Relaxed point defects in Ag2Ga2TeS3 (C2)

Each is one defect in a periodic cell, named by the atoms that it adds and removes. Nearby atoms may have rearranged, and its site needn't be the most stable one. Unless it was free, the lattice is the bulk crystal's, which may come from another functional.

Ga in place of one Ag atom (Ag11Ga13S18Te6, charge +2), loosely relaxed in r2SCAN:
48
Lattice="3.3177 -8.698 5.3261 3.3177 8.698 5.3261 -5.4901 0 10.7671" pbc="T T T"
S 1.144 4.169 3.808
S 0.936 -1.49 3.89
Ga -0.839 -0.116 4.661
Te 3.32 -4.667 5.396
Ag 1.278 -2.925 6.009
Ag 1.274 2.911 6.038
S -0.518 1.126 6.692
Ga 3.869 -0.253 7.44
Ga 3.734 5.571 7.438
Ga 3.893 -6.04 7.513
S 2 -1.485 7.974
S 1.924 4.326 8.045
S 1.993 -7.332 8.21
Ga 0.139 -0.302 8.532
Ga 0.044 5.544 8.477
Ga 0.004 -6.058 8.639
S -1.623 -1.654 9.081
S 4.45 1.193 9.147
S -1.624 4.09 9.061
Ag 2.657 -2.907 9.978
Ag 2.639 2.796 9.981
Ag -3.342 0.036 10.06
Te 0.485 1.177 10.635
Te 0.515 -4.558 10.666
Te 0.532 7.004 10.658
Ag -1.574 -2.835 11.397
Ag 4.604 -0.007 11.439
Ag -1.543 2.941 11.399
S 2.76 -1.628 12.213
S 2.838 4.082 12.22
S -3.249 1.23 12.36
Ga 1.012 -6.04 12.696
Ga 0.977 -0.256 12.764
Ga 1.145 5.509 12.814
S -0.782 -7.266 13.395
S -0.865 -1.484 13.439
S -0.763 4.362 13.353
Ga -2.659 -6.061 14.036
Ga -2.612 5.588 13.999
Ga -2.625 -0.151 14.077
S 1.596 1.235 14.437
Ag -0.086 -2.969 15.394
Ag -0.051 3.056 15.425
Te -2.082 1.26 16.15
Te -2.112 7.027 16.11
Ag 1.769 0.087 16.719
S 0.1 -1.668 17.633
S 0.033 4.208 17.77

Ga in place of one Ag atom (Ag11Ga13S18Te6, charge +1, atomic moments summing to 0.7 μB), relaxed in r2SCAN:
48
Lattice="3.3177 -8.698 5.3261 3.3177 8.698 5.3261 -5.4901 0 10.7671" pbc="T T T"
S 1.068 -1.708 3.729
S 1.106 4.154 3.756
Ga -0.545 0.004 4.703
Te 3.312 -4.639 5.336
Te 3.297 1.196 5.317
Ag 1.267 -2.9 6.017
Ag 1.204 2.893 6.007
S -0.569 1.267 6.971
Ga 3.826 -6.048 7.447
Ga 3.816 -0.231 7.422
Ga 3.784 5.478 7.366
S 1.943 -1.45 7.99
S 1.927 4.3 8.01
S 1.943 -7.295 8.085
Ga 0.095 5.565 8.546
Ga 0.034 -6.048 8.642
Ga 0.093 -0.252 8.625
S -1.649 -1.652 9.143
S 4.402 1.221 9.116
S -1.652 4.199 9.16
Ag 2.644 -2.896 9.969
Ag 2.637 2.874 10.007
Ag -3.402 0.016 10.076
Te 0.563 -4.591 10.709
Te 0.54 1.192 10.715
Te 0.665 7.049 10.658
Ag -1.532 -2.898 11.405
Ag 4.582 -0.018 11.387
Ag -1.537 2.911 11.397
S 2.783 -1.65 12.238
S -3.271 1.227 12.339
S 2.818 4.126 12.268
Ga 1.014 -5.984 12.84
Ga 1.037 -0.254 12.802
Ga 1.115 5.563 12.813
S -0.784 4.38 13.342
S -0.797 -7.252 13.421
S -0.819 -1.485 13.399
Ga -2.682 -6.07 13.997
Ga -2.654 -0.253 13.996
Ga -2.651 5.576 13.976
S 1.636 1.224 14.48
Ag -0.124 2.924 15.333
Ag -0.117 -2.872 15.43
Te -2.158 6.984 16.089
Ag 1.871 0.03 16.741
S 0.081 -1.624 17.646
S 0.046 4.094 17.637
